Relaxed point defects in Sr2Fe2OSe2F2 (I4/mmm)

Each is one defect in a periodic cell, named by the atoms that it adds and removes. Nearby atoms may have rearranged, and its site needn't be the most stable one. Unless it was free, the lattice is the bulk crystal's, which may come from another functional.

One interstitial B atom (BF16Fe16O8Se16Sr16, net moment 3 μB), relaxed in r2SCAN with the lattice free:
73
Lattice="2.1505 -6.2423 9.4249 -6.0814 1.999 9.2906 -12.1013 -12.4233 18.7152" pbc="T T T"
F -2.008 -0.061 4.631
F 0.039 -2.09 4.654
Sr -2.005 -2.104 6.058
Se -4.057 -4.099 7.638
Se 0.049 -4.148 7.558
Se -4.187 -0.131 7.584
Fe -3.964 -6.204 9.38
O -1.964 -6.204 9.372
Fe -1.97 -4.207 9.384
Fe -6.08 -4.36 9.485
Fe -3.817 -2.101 9.488
O -5.749 -2.431 10.025
Se -3.862 -4.311 11.251
Sr -6.027 -6.256 12.646
Sr -1.893 -6.253 12.623
Sr -5.969 -2.18 12.604
F -8.098 -2.107 13.894
F -6.013 -8.332 14.005
F -1.851 -8.343 13.966
F -3.933 -6.259 14.035
F -8.09 -6.247 14.029
F -6.017 -4.18 14.005
Sr -3.929 -8.33 15.322
Sr -8.129 -4.125 15.339
Sr -8.093 -8.32 15.366
Sr -3.938 -4.163 15.384
Se -6.132 -6.151 16.643
Se -10.05 -10.347 16.896
Se -10.087 -6.244 16.878
Se -5.911 -10.205 17.023
Fe -6.276 -8.007 18.241
Fe -4.26 -6.008 18.206
Fe -7.991 -6.225 18.609
Fe -6.027 -4.268 18.583
Fe -10.084 -8.328 18.679
Fe -12.106 -6.28 18.653
Fe -7.984 -10.391 18.776
O -8.113 -8.38 18.814
B -4.457 -7.801 18.947
Se -5.818 -6.4 20.244
Se -10.059 -6.277 20.449
Se -10.069 -10.421 20.494
Se -5.981 -10.558 20.605
Sr -7.991 -8.411 21.838
Sr -12.079 -8.385 21.906
Sr -12.025 -12.444 21.982
Sr -7.977 -12.478 22.063
F -14.106 -8.384 23.331
F -10.018 -8.387 23.32
F -7.961 -14.544 23.449
F -12.073 -10.395 23.413
F -8.013 -10.38 23.401
F -10.031 -12.448 23.454
Sr -10.007 -14.518 24.839
Sr -14.117 -10.409 24.808
Sr -10.02 -10.395 24.826
Se -12.072 -12.479 26.262
O -14.095 -10.433 27.929
Fe -16.141 -10.463 28.047
O -10.012 -10.522 28.036
O -9.91 -18.559 28.059
Fe -9.946 -16.589 28.074
Fe -11.998 -14.574 28.077
O -13.994 -14.521 28.097
O -9.978 -14.549 28.067
Fe -14.022 -12.463 28.102
Fe -12.067 -10.512 28.092
Se -11.973 -16.651 29.86
Se -11.994 -12.527 29.859
Se -15.988 -12.447 29.887
Sr -13.996 -14.591 31.332
F -16.05 -14.564 32.722
F -13.968 -16.656 32.786
